Relaxed surfaces of Li2NbO3 (Immm)

Miller indices refer to the conventional cell with roughly a = 2.9 Å, b = 4.1 Å, c = 9.6 Å. A slab's termination, or an adsorbate's site, needn't be the most stable one. Unless it was free, the lattice is the bulk crystal's, which may come from another functional.

A (105) slab (10 Li, 5 Nb and 15 O atoms), relaxed in RPBE with the first 10 atoms held:
30
Lattice="4.0544 0 0 -2.0272 8.8143 0 0 0 22.6991" pbc="T T F"
O 2.027 3.525 10.192
Li 0 3.691 10.443
Li 2.027 5.58 10.634
O 0 5.746 10.885
Nb 0 7.816 11.35
O 2.027 7.816 11.35
O 2.027 1.072 11.814
Li 0 1.238 12.065
Li 2.027 3.127 12.256
O 0 3.293 12.507
Li 0 2.084 7.74
O 2.027 2.141 7.717
O 0 4.059 8.2
Nb 2.027 4.074 8.296
O 2.027 5.976 8.473
Li 0 6.214 8.724
Li 2.027 7.906 9.091
O 0 8.153 9.154
O 0 1.367 9.689
Nb 2.027 1.253 9.76
Nb 0 5.566 12.939
O 2.027 5.451 13.01
O 0 7.48 13.545
Li 2.027 7.727 13.608
Li 2.027 0.605 13.975
O 0 0.842 14.226
Nb 0 2.745 14.403
O 2.027 2.759 14.499
O 0 4.677 14.982
Li 2.027 4.734 14.96

A (105) slab (10 Li, 5 Nb and 15 O atoms), relaxed in RPBE with the first 17 atoms held:
30
Lattice="4.0544 0 0 -2.0272 8.8143 0 0 0 22.6991" pbc="T T F"
Li 0 2.084 6.49
O 2.027 2.141 6.467
O 0 4.059 6.95
Nb 2.027 4.074 7.046
O 2.027 5.976 7.223
Li 0 6.214 7.474
Li 2.027 7.906 7.841
O 0 8.153 7.904
O 0 1.367 8.439
Nb 2.027 1.253 8.51
O 2.027 3.525 8.942
Li 0 3.691 9.193
Li 2.027 5.58 9.384
O 0 5.746 9.635
Nb 0 7.816 10.1
O 2.027 7.816 10.1
O 2.027 1.072 10.564
Li 0 1.081 10.627
Li 2.027 3.085 10.993
O 0 3.305 11.231
Nb 0 5.559 11.688
O 2.027 5.453 11.762
O 0 7.472 12.297
Li 2.027 7.706 12.407
Li 2.027 0.595 12.725
O 0 0.812 13.01
Nb 0 2.711 13.093
O 2.027 2.73 13.189
O 0 4.634 13.716
Li 2.027 4.687 13.698

A (105) slab with N added as an adsorbate (20 Li, 1 N, 10 Nb and 30 O atoms), relaxed in RPBE with the first 34 atoms held:
61
Lattice="8.1088 0 0 -2.0272 8.8143 0 0 0 22.6991" pbc="T T F"
Li 0 2.084 6.49
O 2.027 2.141 6.467
Li 4.054 2.084 6.49
O 6.082 2.141 6.467
O 0 4.059 6.95
Nb 2.027 4.074 7.046
O 4.054 4.059 6.95
Nb 6.082 4.074 7.046
O 2.027 5.976 7.223
O 6.082 5.976 7.223
Li 0 6.214 7.474
Li 4.054 6.214 7.474
Li 2.027 7.906 7.841
Li 6.082 7.906 7.841
O 0 8.153 7.904
O 4.054 8.153 7.904
O 0 1.367 8.439
O 4.054 1.367 8.439
Nb 2.027 1.253 8.51
Nb 6.082 1.253 8.51
O 2.027 3.525 8.942
O 6.082 3.525 8.942
Li 0 3.691 9.193
Li 4.054 3.691 9.193
Li 2.027 5.58 9.384
Li 6.082 5.58 9.384
O 0 5.746 9.635
O 4.054 5.746 9.635
Nb 0 7.816 10.1
O 2.027 7.816 10.1
Nb 4.054 7.816 10.1
O 6.082 7.816 10.1
O 2.027 1.072 10.564
O 6.082 1.072 10.564
Li 4.049 1.079 10.717
Li 1.945 3.043 11.009
Li 6.168 3.053 11.046
Li 0.008 1.268 11.05
O 0.003 3.37 11.138
O 4.052 3.193 11.305
O 2.051 5.305 11.747
O 6.061 5.294 11.743
Nb 4.059 5.491 11.745
Nb 0 5.218 11.766
O 0.01 7.267 12.186
O 4.042 7.372 12.272
Li 1.971 7.606 12.341
Li 6.142 7.657 12.439
Li 1.976 0.472 12.813
O 4.042 0.721 12.812
Li 6.145 0.5 12.88
O 0.016 0.677 12.948
Nb 4.053 2.58 13.134
O 2.175 2.626 13.6
O 5.943 2.608 13.574
O 0.001 4.593 13.62
O 4.061 4.669 13.601
Li 2.05 4.58 13.873
Li 6.067 4.567 13.884
Nb 0.013 2.4 13.984
N -0.006 2.066 15.652

A (105) slab with N added as an adsorbate (20 Li, 1 N, 10 Nb and 30 O atoms), relaxed in RPBE with the first 34 atoms held:
61
Lattice="8.1088 0 0 -2.0272 8.8143 0 0 0 22.6991" pbc="T T F"
Li 0 2.084 6.49
O 2.027 2.141 6.467
Li 4.054 2.084 6.49
O 6.082 2.141 6.467
O 0 4.059 6.95
Nb 2.027 4.074 7.046
O 4.054 4.059 6.95
Nb 6.082 4.074 7.046
O 2.027 5.976 7.223
O 6.082 5.976 7.223
Li 0 6.214 7.474
Li 4.054 6.214 7.474
Li 2.027 7.906 7.841
Li 6.082 7.906 7.841
O 0 8.153 7.904
O 4.054 8.153 7.904
O 0 1.367 8.439
O 4.054 1.367 8.439
Nb 2.027 1.253 8.51
Nb 6.082 1.253 8.51
O 2.027 3.525 8.942
O 6.082 3.525 8.942
Li 0 3.691 9.193
Li 4.054 3.691 9.193
Li 2.027 5.58 9.384
Li 6.082 5.58 9.384
O 0 5.746 9.635
O 4.054 5.746 9.635
Nb 0 7.816 10.1
O 2.027 7.816 10.1
Nb 4.054 7.816 10.1
O 6.082 7.816 10.1
O 2.027 1.072 10.564
O 6.082 1.072 10.564
Li 2.023 3.079 10.903
Li 6.096 3.096 10.948
Li 0.044 1.37 11.037
Li 4 1.374 11.068
O 0.097 3.393 11.121
O 3.968 3.399 11.132
Nb 0.017 5.249 11.708
Nb 4.037 5.253 11.663
O 6.068 5.338 11.736
O 2.037 5.335 11.821
O 0.003 7.275 12.235
O 4.048 7.303 12.229
Li 6.133 7.646 12.303
Li 1.991 7.513 12.415
Li 6.132 0.411 12.596
O 6.127 2.678 12.76
O -0.059 0.808 13.021
O 4.066 0.878 13.275
Li 1.995 0.757 13.39
O -0.094 4.46 13.643
Li 6.116 4.888 13.704
O 4.141 4.328 13.803
Nb -0.287 2.437 14.03
Nb 4.797 2.472 14.032
Li 2.022 4.232 14.013
O 1.532 2.432 14.53
N 6.277 2.262 15.237

A (105) slab with N added as an adsorbate (20 Li, 1 N, 10 Nb and 30 O atoms), relaxed in RPBE with the first 34 atoms held:
61
Lattice="8.1088 0 0 -2.0272 8.8143 0 0 0 22.6991" pbc="T T F"
Li 0 2.084 6.49
O 2.027 2.141 6.467
Li 4.054 2.084 6.49
O 6.082 2.141 6.467
O 0 4.059 6.95
Nb 2.027 4.074 7.046
O 4.054 4.059 6.95
Nb 6.082 4.074 7.046
O 2.027 5.976 7.223
O 6.082 5.976 7.223
Li 0 6.214 7.474
Li 4.054 6.214 7.474
Li 2.027 7.906 7.841
Li 6.082 7.906 7.841
O 0 8.153 7.904
O 4.054 8.153 7.904
O 0 1.367 8.439
O 4.054 1.367 8.439
Nb 2.027 1.253 8.51
Nb 6.082 1.253 8.51
O 2.027 3.525 8.942
O 6.082 3.525 8.942
Li 0 3.691 9.193
Li 4.054 3.691 9.193
Li 2.027 5.58 9.384
Li 6.082 5.58 9.384
O 0 5.746 9.635
O 4.054 5.746 9.635
Nb 0 7.816 10.1
O 2.027 7.816 10.1
Nb 4.054 7.816 10.1
O 6.082 7.816 10.1
O 2.027 1.072 10.564
O 6.082 1.072 10.564
Li -0.003 1.057 10.693
Li 4.056 1.232 10.904
Li 2.11 3.088 11.026
Li 5.981 3.054 11.015
O -0.022 3.191 11.259
O 4.051 3.293 11.304
O 1.997 5.294 11.747
O 6.122 5.325 11.684
Nb -0.02 5.49 11.731
Nb 4.095 5.225 11.929
O 4.056 7.277 12.177
O -0.002 7.377 12.275
Li 2.067 7.647 12.345
Li 6.042 7.603 12.392
Li 6.054 0.537 12.679
Li 2.028 0.558 12.727
O 0.015 0.738 12.84
O 4.049 0.748 12.886
Nb -0.1 2.637 13.074
O 6.141 2.54 13.358
O 1.952 2.576 13.477
O 0.06 4.591 13.59
Nb 3.987 2.53 13.677
Li 1.959 4.576 13.686
N 4.011 4.654 13.734
O 4.212 2.455 15.46
Li 4.606 4.278 15.545

A (105) slab (20 Li, 10 Nb and 30 O atoms), relaxed in RPBE with the first 34 atoms held:
60
Lattice="8.1088 0 0 -2.0272 8.8143 0 0 0 22.6991" pbc="T T F"
Li 0 2.084 6.49
O 2.027 2.141 6.467
Li 4.054 2.084 6.49
O 6.082 2.141 6.467
O 0 4.059 6.95
Nb 2.027 4.074 7.046
O 4.054 4.059 6.95
Nb 6.082 4.074 7.046
O 2.027 5.976 7.223
O 6.082 5.976 7.223
Li 0 6.214 7.474
Li 4.054 6.214 7.474
Li 2.027 7.906 7.841
Li 6.082 7.906 7.841
O 0 8.153 7.904
O 4.054 8.153 7.904
O 0 1.367 8.439
O 4.054 1.367 8.439
Nb 2.027 1.253 8.51
Nb 6.082 1.253 8.51
O 2.027 3.525 8.942
O 6.082 3.525 8.942
Li 0 3.691 9.193
Li 4.054 3.691 9.193
Li 2.027 5.58 9.384
Li 6.082 5.58 9.384
O 0 5.746 9.635
O 4.054 5.746 9.635
Nb 0 7.816 10.1
O 2.027 7.816 10.1
Nb 4.054 7.816 10.1
O 6.082 7.816 10.1
O 2.027 1.072 10.564
O 6.082 1.072 10.564
Li 0 1.084 10.626
Li 4.054 1.083 10.633
Li 2.028 3.089 10.999
Li 6.081 3.09 10.999
O 0.001 3.299 11.235
O 4.054 3.302 11.233
Nb 0 5.538 11.691
Nb 4.055 5.542 11.689
O 2.027 5.442 11.758
O 6.082 5.44 11.756
O 0 7.459 12.289
O 4.055 7.461 12.29
Li 2.026 7.694 12.397
Li 6.082 7.696 12.397
Li 2.028 0.587 12.719
Li 6.08 0.589 12.718
O 0.001 0.8 13.004
O 4.054 0.801 12.997
Nb 0 2.698 13.097
Nb 4.054 2.7 13.094
O 2.027 2.725 13.193
O 6.082 2.724 13.19
O -0.001 4.635 13.705
O 4.055 4.635 13.706
Li 2.028 4.681 13.692
Li 6.081 4.682 13.691
